Relaxed structures: I4/mmm MoSi2(001) on F-43m YNiSb(100)

4 cells of MoSi2(001) on 2 of YNiSb(100), with [010] along [001]; the film is strained by −1.3% and −1.3% in the plane and +0.8% along its normal. The learned potential PET-MAD placed the film on the substrate, for up to three pairs of terminations. DFT then relaxed up to 6 Å on each side of the interface, with the rest of the substrate held and the rest of the film rigid, and the same atoms of each slab alone.

The interface (12 Mo, 14 Ni, 14 Sb, 24 Si and 14 Y atoms), relaxed in r2SCAN+rVV10:
78
Lattice="4.4633 4.4633 0 -4.4633 4.4633 0 0 0 46.08" pbc="T T F"
Ni -2.23 4.466 6.533
Sb -2.235 2.242 7.669
Y 0.083 4.466 7.715
Y 4.376 4.467 7.715
Sb -2.234 6.688 7.667
Ni 0 2.235 9.285
Ni 0 6.698 9.285
Y -2.234 2.239 10.847
Sb 0.006 4.463 10.849
Sb 4.453 4.464 10.849
Y -2.232 6.688 10.846
Ni -2.232 4.463 12.414
Ni 2.232 4.463 12.414
Y 0 0 13.992
Sb -2.232 2.232 13.992
Sb 2.232 2.232 13.992
Y 0 4.463 13.992
Ni 0 2.232 15.57
Ni 0 6.695 15.57
Sb 0 0 17.148
Y -2.232 2.232 17.148
Y 2.232 2.232 17.148
Sb 0 4.463 17.148
Ni -2.232 4.463 18.726
Ni 2.232 4.463 18.726
Y 0 0 20.304
Sb -2.232 2.232 20.304
Sb 2.232 2.232 20.304
Y 0 4.463 20.304
Ni 0 2.232 21.882
Ni 0 6.695 21.882
Y 2.235 2.235 23.43
Y 2.227 6.688 23.429
Sb -0.006 4.47 23.503
Sb 0.004 8.917 23.503
Ni -2.233 4.461 25.048
Ni 2.23 4.461 25.042
Sb 2.056 2.146 26.507
Sb -2.061 2.311 26.507
Y 0.067 4.682 26.816
Y -0.072 8.7 26.815
Ni -0.003 2.227 28.027
Si -1.159 5.675 29.214
Si 1.152 7.704 29.214
Si 1.281 3.45 29.272
Si 3.175 5.466 29.272
Mo 1.091 1.099 30.485
Mo -1.099 3.353 30.485
Mo 1.08 5.573 30.568
Mo -1.088 7.806 30.568
Si -1.131 1.131 31.809
Si 1.124 3.322 31.809
Si -3.313 3.361 31.803
Si -1.158 5.555 31.803
Si 1.108 1.109 33.119
Si -1.113 3.345 33.118
Si 1.106 5.575 33.129
Si -1.111 7.805 33.129
Mo 1.114 3.343 34.444
Mo -1.118 5.574 34.444
Mo 3.345 5.574 34.444
Mo 1.114 7.806 34.444
Si -1.117 3.342 35.726
Si -3.349 5.574 35.726
Si 1.114 5.574 35.726
Si -1.117 7.806 35.726
Si 1.118 3.342 37.037
Si -1.114 5.574 37.037
Si 3.35 5.574 37.037
Si 1.118 7.806 37.037
Mo -1.115 3.343 38.291
Mo -3.346 5.574 38.291
Mo 1.117 5.574 38.291
Mo -1.115 7.806 38.291
Si 1.119 3.342 39.557
Si -1.112 5.574 39.557
Si 3.351 5.574 39.557
Si 1.12 7.806 39.557

The strained slab of I4/mmm MoSi2(001) alone (12 Mo and 24 Si atoms), relaxed in r2SCAN+rVV10:
36
Lattice="4.4633 4.4633 0 -4.4633 4.4633 0 0 0 24" pbc="T T F"
Si 1.112 3.341 6.856
Si -1.12 5.573 6.856
Si 3.344 5.573 6.856
Si 1.112 7.804 6.856
Mo -1.12 3.341 8.097
Mo -3.351 5.573 8.097
Mo 1.112 5.573 8.097
Mo -1.12 7.804 8.097
Si 1.112 3.341 9.375
Si -1.12 5.573 9.375
Si 3.344 5.573 9.375
Si 1.112 7.804 9.375
Si -1.121 3.341 10.68
Si -3.353 5.573 10.68
Si 1.111 5.573 10.68
Si -1.121 7.804 10.68
Mo 1.11 3.341 12.002
Mo -1.121 5.573 12.002
Mo 3.342 5.573 12.002
Mo 1.11 7.804 12.002
Si -1.121 3.341 13.284
Si -3.353 5.572 13.284
Si 1.111 5.572 13.284
Si -1.121 7.804 13.284
Si 1.115 3.341 14.595
Si -1.117 5.572 14.595
Si 3.346 5.572 14.595
Si 1.115 7.804 14.595
Mo -1.118 3.341 15.848
Mo -3.35 5.573 15.848
Mo 1.114 5.573 15.848
Mo -1.118 7.804 15.848
Si 1.116 3.341 17.114
Si -1.116 5.572 17.114
Si 3.348 5.572 17.114
Si 1.116 7.804 17.114
